Relaxed structures: amorphous Ge15Sb14Te71

A learned potential made each cell by melting and quenching, and DFT then relaxed it at 0 K.

A cell of the glass, with its volume free (Ge15Sb14Te71), relaxed in r2SCAN+rVV10:
100
Lattice="15.0093 0 0 0 15.0093 0 0 0 15.0093" pbc="T T T"
Ge 12.72 10.616 0.02
Ge 4.499 14.182 0.076
Te 5.36 3.287 0.244
Te 3.158 9.347 0.317
Sb 9.268 11.746 0.278
Te 7.63 8.402 0.538
Te 11.365 2.538 0.574
Te 4.214 5.895 0.575
Te 6.789 0.26 0.733
Te 14.305 12.563 0.853
Te 10.148 14.232 1.35
Te 7.625 4.185 1.658
Te 1.646 0.805 1.767
Te 10.867 9.984 1.758
Ge 14.644 7.748 2.01
Te 4.994 10.756 1.995
Te 0.316 5.262 2.066
Te 3.191 13.033 2.094
Te 10.958 6.036 2.517
Te 13.228 2.04 2.678
Sb 6.123 6.404 2.775
Te 1.409 9.609 2.818
Sb 3.141 2.993 3.1
Sb 12.449 14.261 3.198
Te 9.145 1.695 3.712
Te 6.815 12.921 3.722
Te 5.298 1.334 3.871
Te 3.066 7.212 3.882
Te 12.762 7.833 3.999
Te 0.344 13.518 4.447
Ge 4.396 13.859 4.522
Sb 11.195 4.002 4.556
Te 4.685 5.039 4.867
Te 8.753 5.823 5.048
Te 7.724 9.105 5.008
Te 1.156 2.786 5.1
Te 10.713 0.11 5.391
Te 0.202 9.212 5.502
Te 10.825 11.364 5.524
Te 13.478 5.499 5.794
Ge 6.82 11.403 5.834
Te 7.489 2.289 6.012
Te 4.09 8.398 6.276
Ge 14.998 11.755 6.276
Sb 10.159 8.761 6.444
Te 4.271 11.132 6.534
Sb 1.774 0.463 6.633
Ge 12.772 11.321 7.214
Te 10.028 2.82 7.459
Ge 7.463 5.615 7.459
Te 8.009 12.933 7.637
Te 14.176 0.763 7.783
Te 13.69 3.496 8.013
Te 5.695 14.346 8.002
Te 2.473 6.017 8.065
Te 13.152 8.828 8.06
Te 5.816 3.61 8.205
Te 1.474 12.39 8.34
Te 6.298 7.701 8.621
Te 2.951 1.724 9.004
Te 9.571 5.325 9.028
Te 9.261 9.731 8.996
Te 11.972 12.651 9.336
Ge 1.345 8.237 9.444
Te 9.265 0.787 9.6
Sb 1.201 3.969 9.768
Ge 4.447 6.063 9.99
Te 5.57 10.76 10.08
Sb 11.832 9.88 10.418
Sb 7.634 3.015 10.545
Sb 14.751 13.188 10.524
Ge 5.544 13.446 10.643
Ge 8.278 7.548 10.687
Te 14.698 6.562 10.898
Te 12.384 1.78 11.243
Te 2.677 13.864 11.185
Te 3.397 8.201 11.379
Te 8.412 13.686 11.54
Te 5.5 1.332 11.663
Te 14.749 10.673 11.773
Te 0.018 2.159 11.975
Te 3.125 4.17 12.039
Te 11.45 4.805 12.01
Te 7.261 9.786 12.054
Te 6.752 5.751 12.426
Te 10.679 7.581 12.51
Sb 1.659 6.404 12.985
Te 2.506 11.655 12.962
Ge 7.47 0.529 13.214
Te 11.197 11.673 13.173
Te 9.06 2.57 13.259
Te 5.278 12.325 13.458
Sb 11.51 0.32 13.642
Ge 5.499 7.929 13.836
Te 14.274 14.464 13.841
Te 2.809 0.985 14.256
Te 15.002 4.038 14.408
Sb 8.846 6.141 14.353
Te 14.019 8.36 14.547
Ge 12.413 4.974 14.582

A cell of the glass, with its volume free (Ge15Sb14Te71), relaxed in r2SCAN+rVV10:
100
Lattice="15.1384 0 0 0 15.1384 0 0 0 15.1384" pbc="T T T"
Te 14.623 3.165 0.062
Te 7.349 9.334 0.275
Te 7.531 2.785 0.691
Te 1.689 6.659 0.702
Ge 11.027 0.356 0.836
Te 11.522 2.995 1.219
Te 14.209 7.461 1.301
Te 11.304 9.452 1.286
Sb 4.338 3.887 1.571
Te 0.661 11.333 1.703
Te 5.339 13.052 1.678
Te 1.528 0.377 1.903
Ge 6.346 7.287 1.931
Te 9.75 6.128 2.435
Sb 8.811 10.302 2.497
Te 4.287 8.97 2.809
Ge 8.018 4.15 2.87
Te 2.007 4.949 2.907
Te 7.403 0.221 2.992
Te 10.473 14.151 3.057
Ge 3.529 14.403 3.105
Sb 0.432 8.965 3.284
Te 13.244 13.676 3.448
Te 13.812 1.202 3.811
Te 5.716 5.003 3.827
Te 5.747 11.123 3.836
Te 13.486 5.483 4.198
Te 8.478 7.927 4.211
Te 4.731 1.283 4.333
Te 8.514 2.267 4.608
Te 13.257 9.776 4.654
Te 2.149 12.803 4.688
Te 2.161 2.121 5.204
Te 11.275 4.031 5.15
Sb 4.069 7.682 5.465
Te 10.183 11.389 5.643
Sb 12 1.398 5.962
Te 14.984 6.205 6.353
Te 2.345 9.703 6.477
Sb 7.631 12.079 6.584
Te 6.312 8.942 6.708
Te 7.909 14.874 6.803
Te 3.616 13.612 6.901
Sb 14.278 8.9 7.113
Te 11.971 12.883 7.213
Te 10.654 6.343 7.332
Te 1.993 0.613 7.562
Te 13.89 2.486 7.788
Te 5.541 2.374 8.08
Te 6.483 5.243 8.163
Te 9.573 2.624 8.267
Te 2.795 7.555 8.352
Te 11.69 8.732 8.456
Te 14.83 13.402 8.978
Te 8.07 7.52 9.089
Ge 5.632 14.687 9.116
Te 1.97 4.028 9.233
Te 8.61 11.671 9.223
Sb 9.466 14.874 9.191
Ge 4.638 9.659 9.343
Ge 11.36 4.525 9.37
Sb 13.192 0.493 9.683
Sb 12.693 11.629 9.769
Ge 7.452 3.36 9.937
Te 13.989 6.214 9.961
Ge 3.917 2.531 10.155
Ge 4.498 6.011 10.21
Te 6.033 11.982 10.236
Sb 0.606 8.772 10.47
Te 2.575 11.053 10.561
Te 3.373 0.034 10.71
Te 9.507 5.876 10.98
Te 7.372 0.217 11.059
Te 6.025 8.11 11.179
Te 15.135 1.37 11.535
Ge 11.96 7.784 11.531
Sb 0.62 4.797 11.631
Te 11.32 13.312 11.569
Te 5.02 3.986 12.007
Te 11.293 2.424 12.225
Te 2.251 7.187 12.196
Te 9.794 9.445 12.355
Te 13.829 9.775 12.361
Sb 3.974 12.636 12.782
Ge 13.442 1.526 13.509
Te 1.341 13.394 13.465
Sb 11.189 11.41 13.829
Te 12.234 6.278 13.948
Te 2.049 2.836 13.974
Te 8.181 4.805 14.008
Te 9.299 15.109 14.024
Ge 10.72 4.148 14.108
Te 1.449 9.932 14.542
Te 4.17 10.286 14.453
Te 5.029 15.102 14.486
Ge 2.478 0.31 14.663
Ge 9.81 7.847 14.733
Te 8.658 12.495 14.72
Te 4.842 6.141 15.031
Te 13.239 14.472 15.021

A cell of the glass, with its volume free (Ge15Sb14Te71), relaxed in r2SCAN+rVV10:
100
Lattice="15.203 0 0 0 15.203 0 0 0 15.203" pbc="T T T"
Sb 3.773 9.762 0.054
Ge 1.494 3.139 0.49
Te 7.363 14.569 0.528
Te 14.932 12.995 0.617
Te 2.514 0.735 0.773
Sb 11.369 7.997 0.889
Ge 8.852 12.437 0.951
Te 14.286 3.056 1.582
Te 9.793 2.87 1.804
Te 2.79 4.943 1.845
Ge 5.008 3.521 1.903
Te 6.881 5.341 1.889
Te 8.763 8.516 1.902
Te 12.255 14.869 1.945
Te 1.761 9.589 2.086
Te 12.765 10.568 2.27
Te 5.732 10.664 2.603
Sb 14.519 5.7 2.659
Sb 0.522 14.893 2.692
Ge 4.86 14.647 3.119
Te 11.61 6.182 3.232
Ge 10.675 1.078 3.49
Te 9.409 12.179 3.521
Ge 3.715 9.508 3.855
Te 2.596 13.645 4.111
Te 4.915 2.127 4.181
Te 14.258 9.293 4.331
Te 13.388 13.64 4.392
Te 8.587 15.052 4.478
Te 4.521 7.133 4.559
Ge 7.028 11.698 4.646
Te 12.255 2.506 5.031
Te 7.615 2.601 4.952
Te 1.787 6.407 5.31
Ge 12.663 7.46 5.36
Te 0.97 2.079 5.503
Te 5.732 13.763 5.556
Te 8.582 7.557 6.017
Te 2.805 10.671 6.01
Te 14.229 5.584 6.247
Sb 13.881 0.571 6.302
Te 11.058 10.999 6.417
Te 9.939 5.005 6.484
Te 7.404 10.338 6.742
Sb 13.899 11.364 6.651
Ge 10.885 8.444 6.857
Ge 1.77 8.466 6.976
Te 4.776 1.236 7.78
Ge 2.181 1.53 7.77
Te 5.282 4.222 7.829
Te 5.561 7.303 7.796
Te 8.649 1.669 7.887
Te 14.837 9.225 8.327
Sb 10.272 13.379 8.541
Sb 8.304 4.35 8.827
Te 1.213 14.584 8.844
Te 12.803 2.431 9.044
Sb 12.371 5.686 8.983
Te 3.048 7.595 9.069
Te 13.062 13.251 9.072
Te 6.931 13.09 9.161
Te 1.548 3.52 9.413
Te 10.918 8.175 9.438
Ge 3.844 14.004 9.475
Te 9.929 0.603 10.194
Te 6.969 7.445 10.293
Ge 4.668 3.458 10.454
Te 4.023 11.177 10.491
Te 9.006 11.848 10.549
Te 14.602 6.197 10.824
Te 13.145 10.84 10.821
Te 10.622 4.405 10.887
Ge 1.668 9.9 11.002
Sb 7.163 15.2 11.281
Te 7.217 2.908 11.441
Sb 1.315 1.584 11.5
Te 4.907 6.059 11.569
Te 13.561 2.361 11.658
Te 4.1 0.095 11.851
Te 9.42 6.484 12.346
Te 13.219 8.147 12.29
Te 0.176 11.809 12.25
Te 12.743 15 12.593
Sb 5.272 12.488 12.708
Te 1.847 3.858 13.195
Te 2.289 8.286 13.221
Te 6.539 9.811 13.336
Te 10.532 10.118 13.624
Te 9.071 0.109 13.702
Te 15.191 0.101 14.224
Te 5.782 6.123 14.342
Sb 7.544 3.96 14.483
Sb 15.01 8.999 14.463
Te 3.071 12.358 14.466
Te 10.47 5.445 14.695
Te 11.255 1.603 14.937
Te 5.389 2.096 14.974
Te 14.386 6.304 15.122
Ge 8.357 10.201 15.158
Te 11.365 12.377 15.179

A cell of the glass, with its volume free (Ge15Sb14Te71), relaxed in r2SCAN+rVV10:
100
Lattice="15.2246 0 0 0 15.2246 0 0 0 15.2246" pbc="T T T"
Te 10.013 7.019 0.121
Te 7.942 9.253 0.151
Te 14.25 8.284 0.36
Te 11.694 0.322 0.551
Ge 1.201 6.865 0.634
Sb 1.164 3.25 0.973
Te 3.988 3.434 1.002
Te 8.085 3.637 0.996
Ge 0.228 10.505 1.015
Te 5.976 12.904 0.96
Sb 6.359 7.317 1.573
Ge 4.222 14.847 1.588
Te 2.704 10.205 1.798
Te 12.905 4.17 1.87
Te 10.215 13.593 1.924
Sb 7.708 15.039 2.383
Ge 11.601 2.014 2.532
Te 2.164 13.677 2.675
Te 1.47 5.837 2.956
Te 5.857 9.644 2.975
Te 0.811 0.833 3.123
Te 9.119 2.448 3.326
Te 14.058 10.929 3.291
Te 8.698 6.612 3.417
Te 5.104 1.36 3.476
Te 9.638 10.861 3.543
Sb 13.097 13.832 3.781
Te 4.76 5.635 4.074
Te 12.494 7.531 4.083
Sb 11.41 5.008 4.94
Sb 4.181 8.453 4.916
Te 12.446 1.26 4.954
Te 5.995 12.601 5.022
Te 0.501 9.68 5.117
Ge 11.133 12.425 5.078
Ge 6.972 6.126 5.351
Sb 10.16 8.667 5.419
Sb 1.572 1.893 5.703
Te 14.952 13.341 5.839
Te 13.81 4.018 5.941
Te 3.667 11.34 5.865
Sb 14.663 7.09 5.995
Sb 5.675 0.232 6.096
Te 9.494 14.089 6.362
Te 5.176 3.158 6.641
Te 6.458 8.355 6.688
Sb 8.096 11.643 6.749
Te 11.94 10.609 6.794
Te 3.013 15.009 6.85
Te 7.933 4.353 7.049
Te 14.698 0.535 7.166
Te 10.372 6.026 7.4
Te 2.28 8.353 7.893
Te 1.655 4.437 8.279
Te 13.535 7.843 8.467
Ge 4.307 10.388 8.555
Ge 0.121 10.103 8.728
Ge 4.065 3.769 8.917
Te 13.124 12.653 8.961
Te 10.952 1.769 9.223
Te 6.873 11.958 9.319
Te 7.821 0.738 9.413
Te 2.492 12.221 9.429
Te 9.924 9.634 9.528
Te 5.476 5.93 9.579
Te 5.421 14.353 9.676
Sb 1.188 6.843 10.036
Te 14.028 4.275 10.111
Te 1.536 0.936 10.218
Te 4.028 1.926 10.826
Ge 11.607 3.681 10.924
Sb 11.683 11.309 10.932
Ge 7.544 4.8 11.072
Te 10.106 5.874 11.06
Te 9.71 13.457 11.224
Te 13.799 14.281 11.185
Ge 3.667 6.904 11.284
Ge 11.463 0.287 11.383
Te 0.217 9.485 11.49
Te 4.672 9.358 11.553
Te 7.341 2.244 11.69
Ge 2.457 10.855 11.652
Te 0.055 2.467 11.992
Te 12.532 7.303 12.061
Te 8.552 9.3 12.071
Te 11.433 2.331 13.203
Te 3.962 5.35 13.438
Ge 10.691 8.61 13.423
Te 6.845 5.479 13.527
Te 5.942 13.481 13.475
Te 2.48 12.563 13.658
Te 0.813 5.152 13.92
Te 9.941 12.788 14.051
Te 15.043 12.255 14.334
Te 1.208 0.853 14.471
Sb 4.077 1.116 14.514
Te 12.292 5.214 14.493
Te 11.75 10.775 14.558
Te 7.454 1.111 15.079
Te 3.353 8.217 15.121

A cell of the glass, with its volume free (Ge15Sb14Te71), relaxed in r2SCAN+rVV10:
100
Lattice="15.2208 0 0 0 15.2208 0 0 0 15.2208" pbc="T T T"
Te 14.013 0.375 0.056
Sb 0.277 2.833 0.115
Te 11.957 3.88 0.071
Ge 11.711 1.397 0.834
Sb 2.816 12.189 0.763
Ge 3.108 4.84 1.111
Te 0.619 5.817 1.092
Te 7.368 3.309 1.328
Te 7.42 7.974 1.332
Te 2.767 2.268 1.412
Te 9.699 11.496 1.527
Te 12.007 7.498 2.026
Sb 10.435 5.148 2.092
Te 14.711 9.627 2.192
Ge 6.115 12.162 2.205
Te 8.241 13.722 2.32
Te 1.902 8.153 2.362
Te 0.356 12.332 2.776
Te 4.087 13.691 2.813
Sb 12.839 13.663 3.07
Te 10.879 0.791 3.224
Te 4.23 5.896 3.204
Te 6.484 1.531 3.338
Te 1.206 0.031 3.564
Sb 7.352 6.123 3.683
Te 11.228 11.427 3.812
Te 6.299 10.149 3.907
Te 14.336 1.973 4.164
Sb 1.089 4.033 4.299
Te 9.594 8.002 4.301
Te 3.537 9.826 4.614
Te 12.103 4.117 4.82
Sb 13.563 8.976 5.127
Te 8.067 3.101 5.181
Te 14.274 5.737 5.357
Sb 6.474 13.416 5.488
Ge 1.005 13.445 5.565
Te 13.49 13.853 5.891
Sb 4.985 4.21 5.98
Te 6.029 6.87 6.09
Te 5.141 0.654 6.234
Te 0.959 8.602 6.154
Te 9.077 13.696 6.593
Ge 9.904 7.623 6.847
Te 2.253 4.173 6.919
Te 12.959 11.214 6.937
Te 4.376 13.054 7.347
Te 3.995 10.181 7.391
Ge 7.479 1.574 7.463
Te 9.049 5.253 7.543
Ge 1.195 10.939 7.477
Te 12.348 8.004 7.745
Te 1.669 15.176 7.668
Te 10.928 1.677 7.821
Te 8.447 9.547 7.823
Sb 11.774 4.366 8.097
Te 5.968 3.665 8.717
Te 14.488 14.782 8.927
Te 14.701 3.29 9.225
Sb 0.404 5.964 9.159
Te 3.629 2.121 9.276
Te 9.076 13.383 9.394
Ge 11.77 13.693 9.607
Te 0.617 9.669 9.893
Te 6.096 11.551 10.03
Ge 10.391 1.784 10.388
Te 9.369 8.806 10.364
Te 2.915 5.834 10.523
Te 12.27 11.246 10.7
Te 4.525 0.099 10.908
Te 7.947 0.918 10.877
Te 10.894 4.269 10.975
Sb 3.382 9.039 11.021
Te 0.499 13.988 11.328
Ge 14.822 11.562 11.469
Te 12.142 0.229 11.623
Te 14.152 6.335 11.622
Ge 13.646 3.62 11.732
Ge 7.605 10.211 11.707
Te 3.93 11.798 11.7
Te 7.295 3.12 12.498
Te 6.163 8.153 12.575
Te 1.224 2.742 12.71
Ge 1.647 5.672 12.919
Te 8.855 12.056 13.133
Ge 11.208 10.889 13.168
Sb 4.072 1.135 13.542
Te 2.066 8.69 13.464
Te 10.394 8.393 13.741
Te 14.935 10.909 14.01
Te 4.356 5.375 14.113
Te 2.104 14.301 14.209
Te 10.083 0.289 14.277
Ge 7.804 1.665 14.579
Te 12.8 7.28 14.564
Te 6.226 14.846 14.619
Te 12.682 12.406 14.729
Te 8.701 6.003 14.997
Sb 4.599 8.26 15.016
Te 5.508 11.323 15.022

A cell of the glass, with its volume free (Ge15Sb14Te71), relaxed in r2SCAN+rVV10:
100
Lattice="15.0989 0 0 0 15.0989 0 0 0 15.0989" pbc="T T T"
Te 3.74 4.606 0.109
Te 8.956 10.405 0.1
Te 5.56 8.213 0.365
Te 12.725 8.798 0.734
Sb 1.812 11.531 0.975
Te 12.604 5.184 1.101
Te 8.994 6.124 1.109
Te 1.726 8.605 1.078
Te 5.451 10.957 1.144
Te 0.029 1.651 1.304
Te 3.098 15.073 1.466
Sb 12.553 11.571 1.678
Te 9.026 1.914 1.815
Te 5.746 14.154 1.79
Te 6.574 3.312 1.95
Te 11.404 14.821 2.06
Sb 15.086 4.328 2.406
Ge 6.699 6.749 2.539
Sb 10.083 8.422 2.633
Ge 10.738 4.423 3.018
Te 14.995 8.05 3.06
Te 15.018 12.065 3.061
Te 8.364 12.505 3.131
Te 3.911 6.566 3.638
Sb 13.679 0.521 3.717
Te 2.916 3.15 3.715
Sb 2.598 13.948 4.03
Te 11.331 10.854 4.182
Te 7.644 8.689 4.251
Ge 10.037 14.275 4.271
Te 7.325 4.395 4.539
Te 12.766 3.057 4.603
Te 5.341 14.784 4.634
Te 11.175 6.632 4.678
Sb 1.416 6.456 4.947
Te 8.679 1.192 5.108
Te 4.542 10.698 5.1
Ge 6.556 12.401 5.066
Te 1.623 1.209 5.254
Ge 4.674 4.742 5.598
Ge 8.602 6.586 5.791
Te 13.321 9.889 5.973
Te 11.989 13.969 5.989
Ge 11.176 1.553 6.735
Te 1.83 8.636 6.677
Te 1.108 12.434 7.033
Te 8.015 12.004 7.194
Ge 3.635 11.896 7.264
Te 5.806 6.839 7.432
Te 1.972 4.569 7.5
Te 4.522 14.354 7.564
Te 9.973 4.149 7.69
Te 13.522 6.625 7.725
Te 5.943 2.638 7.778
Te 13.75 2.242 7.976
Te 11.594 10.432 8.027
Sb 7.484 14.605 8.089
Te 9.644 8.341 8.249
Ge 12.4 4.439 8.597
Sb 2.926 6.964 8.775
Sb 3.348 2.545 9.004
Te 10.461 14.926 8.967
Ge 6.179 4.888 9.113
Te 4.344 10.351 9.262
Ge 0.26 7.129 9.555
Te 13.56 13.679 9.608
Te 1.226 13.483 9.77
Te 8.399 5.15 10.51
Te 14.901 9.644 10.492
Sb 13.239 1.3 10.708
Te 9.671 1.746 10.834
Te 4.195 4.57 10.839
Ge 9.189 8.946 10.784
Te 9.856 11.559 10.893
Te 6.894 14.469 10.943
Te 12.289 4.402 11.231
Sb 2.409 10.831 11.309
Te 0.756 2.087 11.623
Te 14.826 5.504 11.56
Te 4.047 14.601 11.604
Te 6.726 8.794 11.698
Te 10.761 7.589 12.402
Te 12.141 11.579 12.507
Te 2.89 8.247 12.622
Te 1.231 14.684 12.637
Sb 7.346 12.185 12.719
Te 6.698 5.595 12.767
Ge 10.199 0.588 13.134
Sb 0.177 8.592 13.329
Te 12.699 14.982 13.532
Te 3.923 2.158 13.724
Te 6.656 2.788 13.68
Te 4.536 12.496 13.731
Te 0.013 11.468 13.843
Ge 11.115 9.651 13.957
Ge 7.964 8.016 14.196
Te 9.849 2.966 14.325
Te 8.536 14.188 14.44
Te 12.847 2.532 14.853
Te 1.088 5.163 14.955
